Relaxed structures from a DFT study of the reaction In (adatom) + Ge (top layer) → In (top layer) + Ge (adatom) (incorporation of an adatom) on clean Si(001)-2×1, with its top layer of Ge

They can include metastable forms and reference structures, such as a clean host or a free molecule. Learned potentials proposed many of the starting structures, and made any amorphous part.

A slab (Ge16H32InSi96, net moment 1 μB), relaxed in r2SCAN+rVV10 with the first 64 atoms held:
145
Lattice="15.3748 0 0 0 15.3748 0 0 0 25" pbc="T T F"
H 1.922 0.789 6
H 5.766 0.789 6
H 9.609 0.789 6
H 13.453 0.789 6
H 1.922 3.055 6
H 5.766 3.055 6
H 9.609 3.055 6
H 13.453 3.055 6
H 1.922 4.633 6
H 5.766 4.633 6
H 9.609 4.633 6
H 13.453 4.633 6
H 1.922 6.899 6
H 5.766 6.899 6
H 9.609 6.899 6
H 13.453 6.899 6
H 1.922 8.476 6
H 5.766 8.476 6
H 9.609 8.476 6
H 13.453 8.476 6
H 1.922 10.742 6
H 5.766 10.742 6
H 9.609 10.742 6
H 13.453 10.742 6
H 1.922 12.32 6
H 5.766 12.32 6
H 9.609 12.32 6
H 13.453 12.32 6
H 1.922 14.586 6
H 5.766 14.586 6
H 9.609 14.586 6
H 13.453 14.586 6
Si 1.922 1.922 6.968
Si 5.766 1.922 6.968
Si 9.609 1.922 6.968
Si 13.453 1.922 6.968
Si 1.922 5.766 6.968
Si 5.766 5.766 6.968
Si 9.609 5.766 6.968
Si 13.453 5.766 6.968
Si 1.922 9.609 6.968
Si 5.766 9.609 6.968
Si 9.609 9.609 6.968
Si 13.453 9.609 6.968
Si 1.922 13.453 6.968
Si 5.766 13.453 6.968
Si 9.609 13.453 6.968
Si 13.453 13.453 6.968
Si 0 1.922 8.327
Si 3.844 1.922 8.327
Si 7.687 1.922 8.327
Si 11.531 1.922 8.327
Si 0 5.766 8.327
Si 3.844 5.766 8.327
Si 7.687 5.766 8.327
Si 11.531 5.766 8.327
Si 0 9.609 8.327
Si 3.844 9.609 8.327
Si 7.687 9.609 8.327
Si 11.531 9.609 8.327
Si 0 13.453 8.327
Si 3.844 13.453 8.327
Si 7.687 13.453 8.327
Si 11.531 13.453 8.327
Si 3.864 0.002 9.691
Si 7.643 0 9.688
Si 15.328 -0.001 9.682
Si 3.879 3.84 9.676
Si 7.678 3.847 9.686
Si 11.569 3.844 9.687
Si 15.35 3.844 9.686
Si 3.853 7.688 9.682
Si 7.652 7.685 9.683
Si 11.55 7.687 9.677
Si 15.322 7.687 9.682
Si 3.893 11.533 9.682
Si 7.687 11.53 9.689
Si 11.582 11.532 9.684
Si 15.359 11.53 9.686
Si 11.546 15.372 9.682
Si 1.901 0.002 10.966
Si 9.593 0.006 10.97
Si 1.934 3.842 10.963
Si 9.626 3.861 10.987
Si 1.895 7.689 10.964
Si 9.601 7.681 10.965
Si 1.945 11.531 10.963
Si 9.643 11.516 10.981
Si 5.752 0.01 11.132
Si 5.776 3.826 11.094
Si 13.461 3.844 11.122
Si 5.749 7.697 11.102
Si 13.429 7.686 11.118
Si 5.793 11.541 11.11
Si 13.473 11.523 11.123
Si 13.432 15.369 11.111
Si 1.918 1.924 12.305
Si 9.596 1.928 12.299
Si 1.9 5.765 12.296
Si 9.665 5.786 12.329
Si 1.919 9.61 12.302
Si 9.673 9.587 12.303
Si 1.925 13.453 12.299
Si 9.621 13.451 12.307
Si 5.77 1.936 12.54
Si 13.447 1.912 12.503
Si 5.702 5.756 12.466
Si 13.405 5.764 12.521
Si 5.75 9.617 12.504
Si 13.429 9.603 12.524
Si 13.455 13.45 12.51
Si 5.771 13.455 12.523
Si 7.728 5.687 13.649
Si 7.774 9.623 13.723
Si 0.063 1.789 13.791
Si 7.791 1.822 13.794
Si 3.765 2.062 13.801
Si 11.45 2.057 13.77
Si 3.744 5.639 13.79
Si 0.043 5.891 13.78
Si 0.06 9.473 13.784
Si 11.456 9.53 13.845
Si 3.766 9.747 13.799
Si 3.771 13.331 13.794
Si 11.471 13.309 13.805
Si 0.074 13.575 13.788
Si 7.767 13.628 13.801
Si 11.441 5.794 13.881
Ge 2.905 0.007 14.603
Ge 0.913 3.845 14.603
Ge 2.894 7.696 14.603
Ge 0.927 11.521 14.6
Ge 8.73 11.611 14.599
Ge 10.588 15.368 14.6
Ge 8.584 3.765 14.963
In 8.891 7.732 15.138
Ge 8.217 0.025 15.428
Ge 3.303 3.853 15.413
Ge 11.098 3.867 15.402
Ge 0.502 7.681 15.397
Ge 3.311 11.54 15.41
Ge 11.079 11.464 15.376
Ge 0.522 15.369 15.403
Ge 11.581 7.662 15.481
Ge 7.581 5.598 16.192

A slab (Ge16H32InSi96, net moment 1 μB), relaxed in r2SCAN+rVV10 with the first 64 atoms held:
145
Lattice="15.3748 0 0 0 15.3748 0 0 0 25" pbc="T T F"
H 1.922 0.789 6
H 5.766 0.789 6
H 9.609 0.789 6
H 13.453 0.789 6
H 1.922 3.055 6
H 5.766 3.055 6
H 9.609 3.055 6
H 13.453 3.055 6
H 1.922 4.633 6
H 5.766 4.633 6
H 9.609 4.633 6
H 13.453 4.633 6
H 1.922 6.899 6
H 5.766 6.899 6
H 9.609 6.899 6
H 13.453 6.899 6
H 1.922 8.476 6
H 5.766 8.476 6
H 9.609 8.476 6
H 13.453 8.476 6
H 1.922 10.742 6
H 5.766 10.742 6
H 9.609 10.742 6
H 13.453 10.742 6
H 1.922 12.32 6
H 5.766 12.32 6
H 9.609 12.32 6
H 13.453 12.32 6
H 1.922 14.586 6
H 5.766 14.586 6
H 9.609 14.586 6
H 13.453 14.586 6
Si 1.922 1.922 6.968
Si 5.766 1.922 6.968
Si 9.609 1.922 6.968
Si 13.453 1.922 6.968
Si 1.922 5.766 6.968
Si 5.766 5.766 6.968
Si 9.609 5.766 6.968
Si 13.453 5.766 6.968
Si 1.922 9.609 6.968
Si 5.766 9.609 6.968
Si 9.609 9.609 6.968
Si 13.453 9.609 6.968
Si 1.922 13.453 6.968
Si 5.766 13.453 6.968
Si 9.609 13.453 6.968
Si 13.453 13.453 6.968
Si 0 1.922 8.327
Si 3.844 1.922 8.327
Si 7.687 1.922 8.327
Si 11.531 1.922 8.327
Si 0 5.766 8.327
Si 3.844 5.766 8.327
Si 7.687 5.766 8.327
Si 11.531 5.766 8.327
Si 0 9.609 8.327
Si 3.844 9.609 8.327
Si 7.687 9.609 8.327
Si 11.531 9.609 8.327
Si 0 13.453 8.327
Si 3.844 13.453 8.327
Si 7.687 13.453 8.327
Si 11.531 13.453 8.327
Si 3.89 -0.001 9.682
Si 7.67 0.001 9.682
Si 11.578 0.002 9.685
Si 15.36 -0.001 9.681
Si 3.842 3.837 9.669
Si 7.651 3.849 9.69
Si 11.541 3.845 9.684
Si 15.324 3.843 9.68
Si 3.894 7.69 9.68
Si 7.683 7.685 9.69
Si 11.576 7.686 9.692
Si 15.365 7.689 9.681
Si 3.865 11.529 9.687
Si 7.648 11.529 9.694
Si 11.544 11.534 9.686
Si 15.331 11.534 9.681
Si 9.624 0.006 10.965
Si 1.895 3.842 10.964
Si 9.598 3.886 10.992
Si 1.947 7.69 10.962
Si 9.634 7.703 10.994
Si 1.904 11.528 10.964
Si 9.598 11.522 10.987
Si 1.941 15.372 10.963
Si 5.726 3.821 11.082
Si 13.429 3.845 11.109
Si 5.788 7.695 11.108
Si 13.481 7.702 11.112
Si 5.748 11.51 11.126
Si 13.436 11.542 11.107
Si 5.784 15.358 11.114
Si 13.477 15.371 11.115
Si 1.912 1.919 12.298
Si 9.599 1.943 12.293
Si 1.921 5.766 12.296
Si 1.929 9.608 12.306
Si 9.594 9.614 12.344
Si 1.922 13.451 12.299
Si 9.611 13.462 12.306
Si 5.714 5.74 12.446
Si 9.636 5.797 12.37
Si 5.726 1.912 12.498
Si 13.46 1.921 12.5
Si 13.468 5.771 12.493
Si 5.793 9.596 12.539
Si 13.458 9.631 12.501
Si 5.761 13.438 12.513
Si 13.45 13.455 12.516
Si 7.694 5.572 13.681
Si 3.752 1.78 13.798
Si 11.457 1.792 13.765
Si 7.728 1.914 13.758
Si 0.068 2.051 13.796
Si 0.076 5.644 13.785
Si 3.769 5.886 13.787
Si 11.529 5.997 13.848
Si 3.784 9.467 13.793
Si 11.49 9.484 13.807
Si 0.073 9.741 13.786
Si 7.777 9.667 13.83
Si 0.072 13.321 13.79
Si 7.751 13.276 13.794
Si 3.767 13.568 13.791
Si 11.455 13.579 13.799
Ge 2.907 3.84 14.602
Ge 10.764 3.894 14.578
Ge 0.932 7.694 14.604
Ge 2.913 11.513 14.602
Ge 10.581 11.524 14.61
Ge 8.638 15.282 14.613
Ge 0.929 15.371 14.601
Ge 8.373 3.724 15.174
In 8.762 7.666 15.154
Ge 11.018 0.011 15.413
Ge 0.522 3.851 15.403
Ge 3.326 7.675 15.407
Ge 0.529 11.528 15.404
Ge 8.201 11.504 15.401
Ge 3.312 15.36 15.409
Ge 11.449 7.744 15.531
Ge 7.149 5.665 16.115
